Relaxed structures from a DFT study of an adlayer of CH3O on Al-terminated γ-TiAl(110)

They can include metastable forms and reference structures, such as a clean host or a free molecule. Learned potentials proposed many of the starting structures, and made any amorphous part.

A slab (Al48C6H18O6Ti36), relaxed in rev-vdW-DF2 with the first 48 atoms held:
114
Lattice="12.1905 0 0 -4.0635 11.2331 0 0 0 27.5" pbc="T T F"
Al 0 1.404 6
Al 4.064 1.404 6
Al 8.127 1.404 6
Al 0 4.212 6
Al 4.064 4.212 6
Al 8.127 4.212 6
Al 0 7.021 6
Al 4.064 7.021 6
Al 8.127 7.021 6
Al 0 9.829 6
Al 4.064 9.829 6
Al 8.127 9.829 6
Ti 2.032 0 7.404
Ti 6.095 0 7.404
Ti 10.159 0 7.404
Ti 2.032 2.808 7.404
Ti 6.095 2.808 7.404
Ti 10.159 2.808 7.404
Ti -2.032 5.617 7.404
Ti 2.032 5.617 7.404
Ti 6.095 5.617 7.404
Ti -2.032 8.425 7.404
Ti 2.032 8.425 7.404
Ti 6.095 8.425 7.404
Al 0 1.404 8.808
Al 4.064 1.404 8.808
Al 8.127 1.404 8.808
Al 0 4.212 8.808
Al 4.064 4.212 8.808
Al 8.127 4.212 8.808
Al 0 7.021 8.808
Al 4.064 7.021 8.808
Al 8.127 7.021 8.808
Al 0 9.829 8.808
Al 4.064 9.829 8.808
Al 8.127 9.829 8.808
Ti 2.032 0 10.212
Ti 6.095 0 10.212
Ti 10.159 0 10.212
Ti 2.032 2.808 10.212
Ti 6.095 2.808 10.212
Ti 10.159 2.808 10.212
Ti -2.032 5.617 10.212
Ti 2.032 5.617 10.212
Ti 6.095 5.617 10.212
Ti -2.032 8.425 10.212
Ti 2.032 8.425 10.212
Ti 6.095 8.425 10.212
Al 4.075 7.004 11.548
Al 4.037 1.35 11.649
Al 8.134 1.454 11.605
Al 4.044 4.158 11.589
Al 8.132 4.255 11.631
Al 8.132 7.041 11.644
Al 4.087 9.846 11.563
Al -0.006 1.395 11.658
Al -0.006 4.224 11.652
Al -0.007 7.046 11.658
Al -0.013 9.804 11.664
Al 8.12 9.821 11.652
Ti 10.096 0.046 12.927
Ti 2.093 5.592 12.916
Ti 6.03 5.595 12.864
Ti 6.043 8.419 12.947
Ti 6.043 2.76 13
Ti 2.251 8.418 12.981
Ti 2.147 11.218 12.993
Ti 2.042 2.734 13.085
Ti 10.127 2.925 13.052
Ti -2.047 5.75 13.173
Ti -2.093 11.12 13.174
Ti -2.152 8.433 13.292
Al 8.152 1.431 14.333
Al 0.3 7.074 14.289
Al 0.269 9.764 14.28
Al 4.131 9.854 14.342
Al 4.102 1.303 14.353
Al -0.127 1.537 14.426
Al 7.96 4.137 14.397
Al 4.118 4.157 14.413
Al 0.053 4.289 14.36
Al 4.131 6.991 14.391
Al 7.509 6.965 14.811
Al 7.513 9.883 14.82
O 9.406 6.995 14.861
O -2.793 9.877 14.876
O 3.99 5.594 15.718
O 11.618 0.274 15.813
O 7.582 5.357 15.82
O 7.337 8.423 16.062
C -2.251 6.809 16.196
C -2.256 10.065 16.21
H -1.265 7.298 16.259
H -1.269 9.58 16.273
H 10.056 5.735 16.398
H -2.144 11.14 16.412
H 2.07 5.574 16.564
H 9.794 0.516 16.813
C 3.129 5.604 16.874
H 9.261 7.268 16.932
H -2.933 9.606 16.948
C 10.877 0.655 16.98
H 5.626 9.218 16.979
H 5.964 4.948 17.077
C 7.065 4.948 17.092
H 5.821 7.458 17.139
C 6.367 8.414 17.123
H 11.06 1.718 17.199
H 7.418 3.929 17.316
H 3.349 4.725 17.499
H 3.309 6.522 17.456
H 11.204 0.047 17.839
H 7.429 5.63 17.878
H 6.878 8.557 18.09

A slab (Al48C6H18O6Ti36), relaxed in rev-vdW-DF2 with the first 48 atoms held:
114
Lattice="12.1905 0 0 -4.0635 11.2331 0 0 0 27.5" pbc="T T F"
Al 0 1.404 6
Al 4.064 1.404 6
Al 8.127 1.404 6
Al 0 4.212 6
Al 4.064 4.212 6
Al 8.127 4.212 6
Al 0 7.021 6
Al 4.064 7.021 6
Al 8.127 7.021 6
Al 0 9.829 6
Al 4.064 9.829 6
Al 8.127 9.829 6
Ti 2.032 0 7.404
Ti 6.095 0 7.404
Ti 10.159 0 7.404
Ti 2.032 2.808 7.404
Ti 6.095 2.808 7.404
Ti 10.159 2.808 7.404
Ti -2.032 5.617 7.404
Ti 2.032 5.617 7.404
Ti 6.095 5.617 7.404
Ti -2.032 8.425 7.404
Ti 2.032 8.425 7.404
Ti 6.095 8.425 7.404
Al 0 1.404 8.808
Al 4.064 1.404 8.808
Al 8.127 1.404 8.808
Al 0 4.212 8.808
Al 4.064 4.212 8.808
Al 8.127 4.212 8.808
Al 0 7.021 8.808
Al 4.064 7.021 8.808
Al 8.127 7.021 8.808
Al 0 9.829 8.808
Al 4.064 9.829 8.808
Al 8.127 9.829 8.808
Ti 2.032 0 10.212
Ti 6.095 0 10.212
Ti 10.159 0 10.212
Ti 2.032 2.808 10.212
Ti 6.095 2.808 10.212
Ti 10.159 2.808 10.212
Ti -2.032 5.617 10.212
Ti 2.032 5.617 10.212
Ti 6.095 5.617 10.212
Ti -2.032 8.425 10.212
Ti 2.032 8.425 10.212
Ti 6.095 8.425 10.212
Al 0.003 1.395 11.65
Al 4.053 1.367 11.644
Al 8.133 1.438 11.594
Al 0.016 4.22 11.647
Al 4.048 4.175 11.609
Al 8.124 4.236 11.615
Al 0.008 7.045 11.64
Al 4.064 6.994 11.578
Al 8.117 7.045 11.624
Al 4.077 9.835 11.569
Al 8.113 9.835 11.639
Al 0.001 9.824 11.659
Ti 10.103 0.014 12.935
Ti 6.038 8.405 12.934
Ti 6.224 0.012 13.01
Ti 2.04 2.744 13.025
Ti 6.097 2.782 13.043
Ti 10.142 2.869 12.978
Ti 2.077 5.614 12.978
Ti 6.044 5.572 12.962
Ti -2.039 5.705 12.961
Ti 2.173 8.43 12.999
Ti -2.132 8.502 13.148
Ti -2.111 11.155 13.168
Al 8.192 1.429 14.337
Al 4.1 6.98 14.329
Al 0.27 9.836 14.285
Al 4.128 9.823 14.335
Al 4.077 1.345 14.353
Al 4.046 4.176 14.354
Al 8.126 4.162 14.404
Al -0.007 7.153 14.363
Al -0.212 1.464 14.537
Al -0.086 4.299 14.57
Al 7.953 6.93 14.572
O -2.717 9.819 14.823
Al 7.591 9.813 14.765
O 0.207 5.814 15.7
O 0.166 2.855 15.775
O 8.16 5.47 15.786
O 11.601 0.118 15.863
O 7.558 8.284 15.88
C -2.197 9.738 16.174
H -1.222 10.249 16.216
H -2.08 8.682 16.456
H 1.994 3.206 16.731
H 10.016 5.104 16.683
H 2.003 5.6 16.759
H 5.707 8.547 16.82
H 5.684 11.12 16.808
C 1.034 2.702 16.918
C 0.99 6.013 16.894
H -2.887 10.248 16.863
C 10.731 0.358 16.98
C 8.999 5.433 16.955
C 6.68 8.057 16.994
H 10.578 1.44 17.105
H 1.23 1.632 17.084
H 6.506 6.978 17.114
H 1.077 7.092 17.091
H 9.059 6.439 17.398
H 8.565 4.737 17.688
H 0.491 5.525 17.744
H 0.545 3.127 17.808
H 7.141 8.462 17.91
H 7.122 11.176 17.895

A slab (Al48C6H18O6Ti36), relaxed in rev-vdW-DF2 with the first 48 atoms held:
114
Lattice="12.1905 0 0 -4.0635 11.2331 0 0 0 27.5" pbc="T T F"
Al 0 1.404 6
Al 4.064 1.404 6
Al 8.127 1.404 6
Al 0 4.212 6
Al 4.064 4.212 6
Al 8.127 4.212 6
Al 0 7.021 6
Al 4.064 7.021 6
Al 8.127 7.021 6
Al 0 9.829 6
Al 4.064 9.829 6
Al 8.127 9.829 6
Ti 2.032 0 7.404
Ti 6.095 0 7.404
Ti 10.159 0 7.404
Ti 2.032 2.808 7.404
Ti 6.095 2.808 7.404
Ti 10.159 2.808 7.404
Ti -2.032 5.617 7.404
Ti 2.032 5.617 7.404
Ti 6.095 5.617 7.404
Ti -2.032 8.425 7.404
Ti 2.032 8.425 7.404
Ti 6.095 8.425 7.404
Al 0 1.404 8.808
Al 4.064 1.404 8.808
Al 8.127 1.404 8.808
Al 0 4.212 8.808
Al 4.064 4.212 8.808
Al 8.127 4.212 8.808
Al 0 7.021 8.808
Al 4.064 7.021 8.808
Al 8.127 7.021 8.808
Al 0 9.829 8.808
Al 4.064 9.829 8.808
Al 8.127 9.829 8.808
Ti 2.032 0 10.212
Ti 6.095 0 10.212
Ti 10.159 0 10.212
Ti 2.032 2.808 10.212
Ti 6.095 2.808 10.212
Ti 10.159 2.808 10.212
Ti -2.032 5.617 10.212
Ti 2.032 5.617 10.212
Ti 6.095 5.617 10.212
Ti -2.032 8.425 10.212
Ti 2.032 8.425 10.212
Ti 6.095 8.425 10.212
Al 4.054 1.368 11.644
Al 8.133 1.44 11.593
Al 0.017 4.221 11.646
Al 4.048 4.176 11.61
Al 8.125 4.236 11.616
Al 0.009 7.046 11.64
Al 4.064 6.994 11.579
Al 8.117 7.043 11.623
Al 4.077 9.835 11.569
Al 8.113 9.837 11.638
Al 0.003 1.394 11.651
Al 0.001 9.822 11.659
Ti 10.101 0.017 12.935
Ti 6.042 8.408 12.934
Ti 6.224 0.014 13.009
Ti 2.038 2.744 13.028
Ti 6.096 2.783 13.044
Ti 10.144 2.867 12.978
Ti 2.076 5.614 12.98
Ti 6.044 5.572 12.962
Ti -2.036 5.704 12.959
Ti 2.172 8.432 12.999
Ti -2.14 8.501 13.149
Ti -2.105 11.155 13.166
Al 8.194 1.429 14.339
Al 4.1 6.981 14.326
Al 0.271 9.841 14.286
Al 4.127 9.825 14.335
Al 4.077 1.348 14.355
Al 4.045 4.177 14.355
Al 8.128 4.162 14.404
Al -0.013 7.156 14.361
Al -0.21 1.467 14.548
Al -0.089 4.303 14.572
Al 7.957 6.933 14.564
O -2.717 9.841 14.822
Al 7.591 9.817 14.765
O 0.228 5.82 15.694
O 0.129 2.865 15.793
O 8.182 5.476 15.777
O 11.611 0.113 15.871
O 7.549 8.28 15.873
H -1.232 9.368 16.21
C -2.194 9.903 16.173
H -2.045 10.954 16.456
H 1.975 3.118 16.745
H 9.991 4.975 16.697
H 2.002 5.518 16.766
H 5.688 8.52 16.8
H 5.7 11.085 16.818
C 9.029 5.455 16.94
C 1.033 6.03 16.87
H -2.895 9.408 16.861
C 10.739 0.338 16.989
C 0.965 2.736 16.96
H 1.222 7.108 16.99
C 6.665 8.041 16.982
H 10.568 1.417 17.116
H 6.504 6.96 17.1
H 1.042 1.674 17.235
H 9.226 6.486 17.275
H 8.525 4.895 17.743
H 0.515 3.293 17.796
H 0.496 5.653 17.754
H 7.113 8.451 17.902
H 7.139 11.162 17.902

A slab (Al48C6H18O6Ti36), relaxed in rev-vdW-DF2 with the first 48 atoms held:
114
Lattice="12.1905 0 0 -4.0635 11.2331 0 0 0 27.5" pbc="T T F"
Al 0 1.404 6
Al 4.064 1.404 6
Al 8.127 1.404 6
Al 0 4.212 6
Al 4.064 4.212 6
Al 8.127 4.212 6
Al 0 7.021 6
Al 4.064 7.021 6
Al 8.127 7.021 6
Al 0 9.829 6
Al 4.064 9.829 6
Al 8.127 9.829 6
Ti 2.032 0 7.404
Ti 6.095 0 7.404
Ti 10.159 0 7.404
Ti 2.032 2.808 7.404
Ti 6.095 2.808 7.404
Ti 10.159 2.808 7.404
Ti -2.032 5.617 7.404
Ti 2.032 5.617 7.404
Ti 6.095 5.617 7.404
Ti -2.032 8.425 7.404
Ti 2.032 8.425 7.404
Ti 6.095 8.425 7.404
Al 0 1.404 8.808
Al 4.064 1.404 8.808
Al 8.127 1.404 8.808
Al 0 4.212 8.808
Al 4.064 4.212 8.808
Al 8.127 4.212 8.808
Al 0 7.021 8.808
Al 4.064 7.021 8.808
Al 8.127 7.021 8.808
Al 0 9.829 8.808
Al 4.064 9.829 8.808
Al 8.127 9.829 8.808
Ti 2.032 0 10.212
Ti 6.095 0 10.212
Ti 10.159 0 10.212
Ti 2.032 2.808 10.212
Ti 6.095 2.808 10.212
Ti 10.159 2.808 10.212
Ti -2.032 5.617 10.212
Ti 2.032 5.617 10.212
Ti 6.095 5.617 10.212
Ti -2.032 8.425 10.212
Ti 2.032 8.425 10.212
Ti 6.095 8.425 10.212
Al 0.006 1.38 11.605
Al -0.02 4.216 11.575
Al 8.122 6.963 11.6
Al -0.006 7.066 11.556
Al 8.141 9.794 11.587
Al -0.004 9.889 11.61
Al 4.073 1.449 11.656
Al 8.126 1.384 11.667
Al 8.129 4.184 11.668
Al 4.071 4.252 11.671
Al 4.071 7.025 11.68
Al 4.066 9.806 11.665
Ti -2.019 8.416 12.844
Ti -1.992 5.625 12.892
Ti 2.056 0.047 13.027
Ti 10.201 2.73 13.019
Ti 1.925 2.882 12.964
Ti 1.791 5.732 13.032
Ti 6.259 11.11 13.026
Ti 6.048 0.028 13.148
Ti 6.289 8.255 13.143
Ti 1.863 8.555 13.148
Ti 6.099 2.845 13.189
Ti 6.205 5.571 13.304
Al 8.316 1.274 14.346
Al 0.032 1.402 14.342
Al -0.079 4.217 14.334
Al 3.775 4.336 14.289
Al 3.82 7.044 14.288
Al 4.318 9.717 14.271
Al 3.89 1.535 14.377
Al 8.333 9.87 14.432
Al -0.203 7.026 14.45
Al 8.671 4.129 14.632
Al -0.496 9.795 14.662
Al 8.776 7.053 14.841
O 1.382 9.964 14.782
O 6.805 4.088 14.878
O 6.883 6.968 14.852
O -0.447 8.272 15.907
O 8.654 8.658 15.878
O 8.874 5.513 15.991
C 1.865 10.067 16.137
H 2.809 10.632 16.144
C 6.386 3.831 16.235
H 5.373 6.567 16.236
C 6.32 7.127 16.177
H 5.303 4.028 16.323
H 6.126 8.191 16.37
H 6.571 2.771 16.472
H 2.027 9.063 16.551
H 1.128 10.633 16.739
H 6.938 4.485 16.925
H -1.411 5.346 16.854
H 7.017 6.72 16.926
C 9.711 5.253 17.122
C 8.74 9.066 17.246
C -0.212 8.06 17.305
H -2.568 9.711 17.394
H 9.539 4.226 17.482
H 0.717 7.484 17.457
H 7.838 9.636 17.524
H -1.046 7.5 17.75
H -0.123 9.022 17.832
H 9.473 5.957 17.935
H 8.821 8.189 17.904

A slab (Al48C10H30O10Ti36), relaxed in rev-vdW-DF2 with the first 48 atoms held:
134
Lattice="12.1905 0 0 -4.0635 11.2331 0 0 0 27.5" pbc="T T F"
Al 0 1.404 6
Al 4.064 1.404 6
Al 8.127 1.404 6
Al 0 4.212 6
Al 4.064 4.212 6
Al 8.127 4.212 6
Al 0 7.021 6
Al 4.064 7.021 6
Al 8.127 7.021 6
Al 0 9.829 6
Al 4.064 9.829 6
Al 8.127 9.829 6
Ti 2.032 0 7.404
Ti 6.095 0 7.404
Ti 10.159 0 7.404
Ti 2.032 2.808 7.404
Ti 6.095 2.808 7.404
Ti 10.159 2.808 7.404
Ti -2.032 5.617 7.404
Ti 2.032 5.617 7.404
Ti 6.095 5.617 7.404
Ti -2.032 8.425 7.404
Ti 2.032 8.425 7.404
Ti 6.095 8.425 7.404
Al 0 1.404 8.808
Al 4.064 1.404 8.808
Al 8.127 1.404 8.808
Al 0 4.212 8.808
Al 4.064 4.212 8.808
Al 8.127 4.212 8.808
Al 0 7.021 8.808
Al 4.064 7.021 8.808
Al 8.127 7.021 8.808
Al 0 9.829 8.808
Al 4.064 9.829 8.808
Al 8.127 9.829 8.808
Ti 2.032 0 10.212
Ti 6.095 0 10.212
Ti 10.159 0 10.212
Ti 2.032 2.808 10.212
Ti 6.095 2.808 10.212
Ti 10.159 2.808 10.212
Ti -2.032 5.617 10.212
Ti 2.032 5.617 10.212
Ti 6.095 5.617 10.212
Ti -2.032 8.425 10.212
Ti 2.032 8.425 10.212
Ti 6.095 8.425 10.212
Al 4.066 1.382 11.599
Al 8.104 1.43 11.597
Al 4.075 4.191 11.578
Al 8.104 4.244 11.592
Al 4.091 7.005 11.558
Al 8.117 7.091 11.631
Al -0.017 9.757 11.625
Al 4.081 9.835 11.574
Al -0.006 1.414 11.697
Al -0.002 4.205 11.658
Al -0.021 6.986 11.651
Al 8.132 9.879 11.685
Ti 2.027 11.152 12.833
Ti 6.091 2.829 12.932
Ti 6.068 5.676 12.874
Ti 2.244 8.275 12.981
Ti 6.063 8.541 12.972
Ti 10.053 0.138 13.065
Ti 2.207 2.811 13.117
Ti 2.212 5.484 13.11
Ti -1.862 11.191 13.135
Ti 9.9 2.877 13.169
Ti 9.917 5.699 13.173
Ti -2.12 8.413 13.245
Al -0.223 4.26 14.225
Al 0.23 6.946 14.235
Al 0.359 9.68 14.242
Al 4.271 1.315 14.445
Al 0.121 1.573 14.362
Al 4.013 9.786 14.393
Al 7.58 1.308 14.543
Al 7.748 4.251 14.484
Al 4.248 7.035 14.461
O 9.416 1.546 14.794
O 2.686 4.158 14.782
Al 4.583 4.22 14.816
O -2.625 9.868 14.798
Al 7.678 10.03 14.811
Al 7.496 7.035 14.865
O 9.395 7.045 14.86
O 3.685 11.008 15.822
O 11.955 0.421 15.887
O 4.521 2.627 15.915
O 7.497 5.49 15.995
O 4.492 5.784 15.957
H 1.1 3.741 16.072
C 2.095 4.219 16.094
O 7.46 8.592 16.08
H -1.103 9.33 16.12
C -2.025 9.935 16.11
C 9.627 1.865 16.178
C -2.216 6.809 16.161
H -1.194 7.223 16.19
H 10.53 2.484 16.277
H 10.037 5.727 16.343
H -1.758 10.974 16.335
H 1.982 5.267 16.402
H 8.77 2.475 16.534
H 1.848 10.586 16.73
H 9.689 0.942 16.77
H 2.715 3.649 16.802
H 5.479 8.475 16.751
H 9.368 7.305 16.935
H -2.719 9.526 16.859
H 6.272 2.282 17.003
C 2.928 10.639 16.97
C 5.175 2.341 17.144
C 6.478 8.786 17.104
C 0.161 0.751 17.227
H 1.14 1.26 17.225
C 4.25 6.051 17.341
H 3.247 9.644 17.325
C 7.597 5.211 17.388
H 3.424 6.778 17.449
H 6.416 9.851 17.378
H 4.819 1.377 17.541
H 8.5 4.611 17.602
H 11.613 1.424 17.692
H 6.716 4.647 17.731
H 7.151 0.14 17.778
H 5.149 6.471 17.817
H -3.826 11.078 17.844
H 4.962 3.125 17.89
H 3.97 5.133 17.879
H 7.665 6.144 17.97
H 6.751 8.206 18.001

A slab (Al48C10H30O10Ti36), relaxed in rev-vdW-DF2 with the first 48 atoms held:
134
Lattice="12.1905 0 0 -4.0635 11.2331 0 0 0 27.5" pbc="T T F"
Al 0 1.404 6
Al 4.064 1.404 6
Al 8.127 1.404 6
Al 0 4.212 6
Al 4.064 4.212 6
Al 8.127 4.212 6
Al 0 7.021 6
Al 4.064 7.021 6
Al 8.127 7.021 6
Al 0 9.829 6
Al 4.064 9.829 6
Al 8.127 9.829 6
Ti 2.032 0 7.404
Ti 6.095 0 7.404
Ti 10.159 0 7.404
Ti 2.032 2.808 7.404
Ti 6.095 2.808 7.404
Ti 10.159 2.808 7.404
Ti -2.032 5.617 7.404
Ti 2.032 5.617 7.404
Ti 6.095 5.617 7.404
Ti -2.032 8.425 7.404
Ti 2.032 8.425 7.404
Ti 6.095 8.425 7.404
Al 0 1.404 8.808
Al 4.064 1.404 8.808
Al 8.127 1.404 8.808
Al 0 4.212 8.808
Al 4.064 4.212 8.808
Al 8.127 4.212 8.808
Al 0 7.021 8.808
Al 4.064 7.021 8.808
Al 8.127 7.021 8.808
Al 0 9.829 8.808
Al 4.064 9.829 8.808
Al 8.127 9.829 8.808
Ti 2.032 0 10.212
Ti 6.095 0 10.212
Ti 10.159 0 10.212
Ti 2.032 2.808 10.212
Ti 6.095 2.808 10.212
Ti 10.159 2.808 10.212
Ti -2.032 5.617 10.212
Ti 2.032 5.617 10.212
Ti 6.095 5.617 10.212
Ti -2.032 8.425 10.212
Ti 2.032 8.425 10.212
Ti 6.095 8.425 10.212
Al 8.14 1.406 11.546
Al 0.004 1.437 11.644
Al 4.055 1.379 11.646
Al 4.08 4.164 11.618
Al 8.119 4.266 11.569
Al 4.083 6.988 11.591
Al 8.114 7.071 11.622
Al 4.069 9.809 11.566
Al 8.141 9.842 11.635
Al -0.003 4.232 11.67
Al -0.009 7.002 11.655
Al -0.014 9.801 11.723
Ti 6.19 2.753 12.85
Ti 10.115 0.051 12.88
Ti 6.065 8.46 12.927
Ti 2.096 11.182 12.935
Ti 10.008 2.915 12.963
Ti 6.076 5.608 12.967
Ti 2.154 8.327 13.02
Ti 1.995 0.025 13.075
Ti 2.241 5.497 13.14
Ti 2.046 2.808 13.165
Ti 9.925 5.746 13.155
Ti -2.093 8.401 13.174
Al -0.272 4.291 14.282
Al 0.262 6.945 14.253
Al 4.332 1.253 14.396
Al -0.225 1.562 14.42
Al 4.239 7.035 14.363
Al 4.146 9.798 14.393
Al 8.094 1.338 14.555
Al 4.562 4.074 14.568
Al 7.866 4.176 14.598
O -2.621 9.898 14.673
Al 7.648 10.012 14.736
O 2.685 4.144 14.779
Al 7.557 7.015 14.818
O 9.444 7.058 14.852
Al 1.133 9.797 14.985
O 4.534 2.565 15.778
O 4.183 11.086 15.796
O 11.778 0.301 15.891
O 8.128 2.758 15.853
O 7.579 5.525 15.991
O 7.475 8.561 15.972
H -1.042 9.486 15.972
C -2.001 10.016 15.973
C 2.292 4.236 16.16
H 1.28 4.67 16.223
C -2.182 6.876 16.17
H -1.179 7.332 16.204
H -1.823 11.077 16.199
H -2.086 5.804 16.389
H 10.039 2.425 16.62
H 2.303 3.233 16.611
H 2.991 4.912 16.691
H -2.648 9.558 16.735
O 1.059 9.808 16.741
C 9.076 2.86 16.929
H 9.367 7.364 16.921
H 5.65 8.061 16.876
C 4.979 2.28 17.107
H 5.791 5.614 17.068
C 6.552 8.669 17.066
H 6.08 2.299 17.152
H 9.245 3.918 17.182
C 6.856 5.347 17.207
H 1.394 7.792 17.207
H 6.238 9.713 17.19
C 3.893 10.937 17.193
C -0.152 0.569 17.275
H 0.674 1.295 17.37
H 4.632 1.276 17.403
H 3.732 9.875 17.427
H 7.039 0.249 17.459
H 6.911 4.298 17.525
C 1.063 8.749 17.662
H 8.802 0.08 17.792
H 11.14 0.992 17.754
H 8.689 2.336 17.817
H 4.572 3.027 17.808
H -3.936 10.883 17.809
H 7.286 5.981 18.001
H 7.037 8.325 17.995
H 0.054 8.588 18.092
H 1.744 8.976 18.505

A slab (Al48C10H30O10Ti36), relaxed in rev-vdW-DF2 with the first 48 atoms held:
134
Lattice="12.1905 0 0 -4.0635 11.2331 0 0 0 27.5" pbc="T T F"
Al 0 1.404 6
Al 4.064 1.404 6
Al 8.127 1.404 6
Al 0 4.212 6
Al 4.064 4.212 6
Al 8.127 4.212 6
Al 0 7.021 6
Al 4.064 7.021 6
Al 8.127 7.021 6
Al 0 9.829 6
Al 4.064 9.829 6
Al 8.127 9.829 6
Ti 2.032 0 7.404
Ti 6.095 0 7.404
Ti 10.159 0 7.404
Ti 2.032 2.808 7.404
Ti 6.095 2.808 7.404
Ti 10.159 2.808 7.404
Ti -2.032 5.617 7.404
Ti 2.032 5.617 7.404
Ti 6.095 5.617 7.404
Ti -2.032 8.425 7.404
Ti 2.032 8.425 7.404
Ti 6.095 8.425 7.404
Al 0 1.404 8.808
Al 4.064 1.404 8.808
Al 8.127 1.404 8.808
Al 0 4.212 8.808
Al 4.064 4.212 8.808
Al 8.127 4.212 8.808
Al 0 7.021 8.808
Al 4.064 7.021 8.808
Al 8.127 7.021 8.808
Al 0 9.829 8.808
Al 4.064 9.829 8.808
Al 8.127 9.829 8.808
Ti 2.032 0 10.212
Ti 6.095 0 10.212
Ti 10.159 0 10.212
Ti 2.032 2.808 10.212
Ti 6.095 2.808 10.212
Ti 10.159 2.808 10.212
Ti -2.032 5.617 10.212
Ti 2.032 5.617 10.212
Ti 6.095 5.617 10.212
Ti -2.032 8.425 10.212
Ti 2.032 8.425 10.212
Ti 6.095 8.425 10.212
Al 8.141 1.406 11.547
Al 0.004 1.438 11.644
Al 4.055 1.379 11.646
Al 4.079 4.165 11.617
Al 8.119 4.266 11.569
Al 4.083 6.988 11.591
Al 8.114 7.07 11.622
Al 4.069 9.809 11.566
Al 8.141 9.842 11.634
Al -0.003 4.232 11.67
Al -0.008 7.002 11.655
Al -0.014 9.8 11.722
Ti 6.188 2.754 12.848
Ti 10.119 0.049 12.882
Ti 6.067 8.46 12.928
Ti 2.094 11.181 12.933
Ti 10.01 2.914 12.964
Ti 6.076 5.608 12.967
Ti 2.153 8.327 13.021
Ti 1.996 0.025 13.073
Ti 2.241 5.496 13.14
Ti 2.047 2.807 13.166
Ti 9.927 5.745 13.154
Ti -2.093 8.401 13.171
Al -0.272 4.29 14.282
Al 0.263 6.944 14.254
Al 4.333 1.254 14.396
Al -0.224 1.56 14.422
Al 4.239 7.035 14.363
Al 4.146 9.796 14.393
Al 8.087 1.334 14.548
Al 4.562 4.074 14.568
Al 7.867 4.175 14.595
O -2.619 9.895 14.671
Al 7.65 10.017 14.741
O 2.685 4.144 14.78
Al 7.559 7.016 14.818
O 9.446 7.057 14.852
Al 1.137 9.799 14.987
O 4.535 2.565 15.779
O 8.122 2.752 15.844
O 4.181 11.086 15.792
O 11.784 0.304 15.902
O 7.583 5.523 15.988
O 7.479 8.562 15.974
H -1.04 9.456 15.958
C -1.989 10.002 15.967
C 2.292 4.238 16.16
H 1.279 4.67 16.224
C -2.182 6.87 16.169
H -1.174 7.319 16.204
H -1.791 11.06 16.192
H -2.093 5.798 16.388
H 2.306 3.236 16.613
H 9.994 2.315 16.652
H 2.99 4.917 16.689
H -2.639 9.555 16.733
O 1.066 9.815 16.743
C 9.065 2.836 16.928
H 9.372 7.364 16.92
H 5.653 8.07 16.88
C 4.981 2.283 17.108
H 9.309 3.889 17.133
H 5.808 5.617 17.086
C 6.561 8.669 17.071
H 6.082 2.297 17.151
C 6.873 5.344 17.212
H 1.398 7.8 17.215
H 6.255 9.715 17.203
C 3.908 10.943 17.193
C -0.102 0.571 17.277
H 0.767 1.248 17.349
H 4.63 1.282 17.408
H 3.746 9.882 17.432
H 7.06 0.259 17.468
H 6.927 4.294 17.526
C 1.065 8.758 17.666
H 8.826 0.085 17.78
H 11.227 1.052 17.768
H 8.631 2.384 17.834
H 4.578 3.034 17.808
H -3.931 10.876 17.816
H 7.315 5.973 18.003
H 7.046 8.315 17.996
H 0.053 8.598 18.092
H 1.741 8.987 18.512
